Relaxed point defects in Ca4HfZr3S12 (R3)

Each is one defect in a periodic cell, named by the atoms that it adds and removes. Nearby atoms may have rearranged, and its site needn't be the most stable one. Unless it was free, the lattice is the bulk crystal's, which may come from another functional.

Na in place of one Ca atom (Ca11Hf3NaS36Zr9, charge +1), relaxed in r2SCAN:
60
Lattice="-10.0111 -5.7799 0 -10.0111 5.7799 0 -3.337 -1.9266 -12.3841" pbc="T T T"
Ca -6.661 -0.097 -11.89
Ca -13.281 0.117 -11.861
Na -20.084 -0.037 -11.373
S -21.306 -2.354 -10.86
S -14.107 -5.682 -10.841
S -7.944 -2.283 -10.772
S -10.725 0.041 -10.81
S -14.744 2.215 -10.841
S -17.953 -3.641 -10.73
S -11.371 -3.493 -10.738
S -14.533 -2.109 -10.682
S -17.479 0.015 -10.722
Hf -3.336 -1.924 -9.545
Hf -16.686 -1.922 -9.406
Hf -10.029 -1.919 -9.413
Zr -10.044 1.924 -9.16
Zr -13.312 -3.816 -9.119
Zr -16.697 1.884 -9.134
S -12.476 -5.886 -7.904
S -5.358 -2.086 -7.932
S -12.219 2.222 -7.885
S -15.47 -3.524 -7.789
S -8.807 -3.545 -7.801
S -18.706 -2.149 -7.81
S -9.294 -0.064 -7.772
S -11.983 -2.194 -7.726
S -15.881 -0.065 -7.739
Ca -6.727 0.02 -6.79
Ca -10.007 -5.761 -6.705
Ca -13.303 -0.017 -6.648
Ca -3.439 -1.867 -5.929
Ca -16.678 -1.913 -5.757
Ca -9.955 -1.956 -5.732
S -7.381 -1.859 -4.695
S -4.679 0.279 -4.66
S -7.959 1.633 -4.67
S -10.954 3.757 -4.682
S -14.148 -1.869 -4.573
S -14.372 1.683 -4.584
S -11.169 -4.178 -4.519
S -11.308 0.159 -4.545
S -18.093 0.181 -4.421
Zr -16.54 1.836 -3.453
Zr -13.363 -3.865 -3.251
Zr -10.034 1.799 -3.17
Zr -20.3 -0.343 -3.124
Zr -6.722 0.109 -3.133
Zr -13.322 -0.075 -2.89
S -15.452 0.328 -1.689
S -9.144 3.805 -1.666
S -12.537 -2.073 -1.565
S -6.241 -2.052 -1.576
S -2.214 0.138 -1.64
S -8.738 0.361 -1.589
S -5.34 1.601 -1.625
S -11.993 1.636 -1.538
S -7.947 -3.232 -1.432
Ca -16.572 -1.902 -0.444
Ca -13.505 3.698 -0.37
Ca -10.074 -1.74 -0.321

Na in place of one Ca atom (Ca27Hf7NaS84Zr21, charge -1), relaxed in r2SCAN:
140
Lattice="-3.337 -9.6332 12.3841 -10.0111 -1.9266 -12.3841 6.6741 -7.7065 -12.3841" pbc="T T T"
Hf -3.338 -9.632 -21.785
Na -3.34 -9.64 -18.08
S -4.542 -11.861 -16.944
S -0.809 -9.561 -16.941
S -4.662 -7.476 -16.942
Zr -6.646 -11.565 -15.645
Zr -0.009 -11.531 -15.645
Zr -3.356 -5.8 -15.644
Zr -3.349 -13.47 -15.312
Zr -6.654 -7.704 -15.313
Zr -0.01 -7.724 -15.312
S -5.481 -13.199 -13.97
S -2.014 -11.779 -13.983
S -5.856 -9.706 -13.984
S 0.823 -9.706 -13.971
S -2.141 -7.412 -13.981
S -5.355 -5.993 -13.972
Ca -6.682 -15.417 -12.793
Ca -3.336 -9.634 -12.809
Ca 3.345 -9.638 -12.793
Ca -6.673 -3.844 -12.792
Ca -6.677 -11.561 -11.942
Ca 0.002 -11.558 -11.941
Ca -3.341 -5.775 -11.941
S -7.483 -17.286 -10.771
S -4.651 -15.163 -10.771
S -7.902 -13.774 -10.769
S -1.217 -13.776 -10.753
S -4.143 -11.502 -10.759
S 2.532 -11.515 -10.768
S -7.985 -9.397 -10.753
S -1.316 -9.394 -10.759
S 5.364 -9.394 -10.77
S -4.554 -8.002 -10.76
S 2.109 -8.005 -10.774
S -7.471 -5.728 -10.771
S -0.811 -5.724 -10.753
S -4.642 -3.608 -10.766
S -7.893 -2.216 -10.771
Hf -3.345 -13.49 -9.443
Hf -6.674 -7.697 -9.443
Hf 0.008 -7.709 -9.444
Zr -6.676 -15.433 -9.126
Zr -3.338 -9.633 -9.122
Zr 3.355 -9.623 -9.127
Zr -6.693 -3.84 -9.125
S -5.872 -17.412 -7.838
S -8.841 -15.122 -7.828
S -2.175 -15.141 -7.827
S -5.346 -13.685 -7.829
S 1.332 -13.692 -7.821
S -2.51 -11.651 -7.822
S 4.17 -11.653 -7.829
S -9.187 -11.647 -7.821
S -5.499 -9.339 -7.821
S 1.176 -9.346 -7.829
S -8.689 -7.887 -7.828
S -2.003 -7.907 -7.823
S 4.664 -7.936 -7.84
S -5.842 -5.866 -7.828
S 0.852 -5.871 -7.828
S -8.81 -3.55 -7.838
S -2.157 -3.558 -7.819
S -5.342 -2.12 -7.829
Ca -3.402 -17.368 -6.601
Ca -6.675 -11.562 -6.611
Ca 0.003 -11.56 -6.611
Ca -3.338 -5.778 -6.611
Ca 3.394 -5.819 -6.602
Ca -10.004 -5.714 -6.602
Ca -10.009 -13.501 -5.768
Ca -3.341 -13.496 -5.772
Ca 3.349 -13.473 -5.768
Ca -6.684 -7.696 -5.771
Ca 0.011 -7.701 -5.773
Ca -3.355 -1.919 -5.767
S -1.33 -17.108 -4.585
S -4.533 -15.696 -4.562
S 2.143 -15.695 -4.576
S -7.495 -13.409 -4.572
S -0.824 -13.408 -4.573
S -11.327 -11.347 -4.574
S -4.656 -11.345 -4.575
S 2.013 -11.344 -4.572
S -7.864 -9.922 -4.574
S -1.194 -9.918 -4.577
S -10.817 -7.634 -4.585
S -4.162 -7.634 -4.575
S 2.513 -7.636 -4.563
S -7.991 -5.564 -4.561
S -1.324 -5.568 -4.572
S 2.134 -4.155 -4.587
S -4.531 -4.144 -4.574
S -0.828 -1.855 -4.575
Zr -0.01 -15.413 -3.258
Zr -10.008 -9.624 -3.258
Zr -3.337 -9.632 -3.258
Zr 0.006 -3.86 -3.258
Zr -6.672 -11.568 -2.915
Zr 0.005 -11.552 -2.916
Zr -3.347 -5.777 -2.915
S 1.194 -17.049 -1.61
S -2.011 -15.636 -1.603
S -5.858 -13.555 -1.598
S 0.815 -13.558 -1.606
S -8.814 -11.264 -1.604
S -2.147 -11.27 -1.605
S 1.32 -9.854 -1.6
S -12.028 -9.848 -1.611
S -5.352 -9.845 -1.607
S -9.199 -7.779 -1.603
S -2.513 -7.782 -1.606
S -5.475 -5.487 -1.597
S 1.199 -5.481 -1.602
S -2.014 -4.074 -1.606
S 0.822 -1.999 -1.612
Ca -3.34 -13.493 -0.417
Ca -6.678 -7.7 -0.417
Ca 0.008 -7.706 -0.417
Ca -0.001 -15.415 0.449
Ca -10.016 -9.63 0.449
Ca -3.339 -9.632 0.445
Ca 0.001 -3.849 0.448
S -1.315 -13.245 1.623
S -4.551 -11.853 1.626
S -7.478 -9.577 1.623
S -0.809 -9.572 1.626
S -4.653 -7.472 1.628
S -1.219 -6.075 1.621
Hf -6.677 -11.563 2.937
Hf 0.004 -11.559 2.936
Hf -3.339 -5.775 2.937
Zr -3.333 -13.49 3.267
Zr -6.681 -7.708 3.268
Zr 0.001 -7.7 3.267
S -2.005 -11.759 4.559
S -5.846 -9.724 4.561
S -2.162 -7.413 4.562
Ca -3.337 -9.633 5.774
Zr -3.338 -9.632 9.459
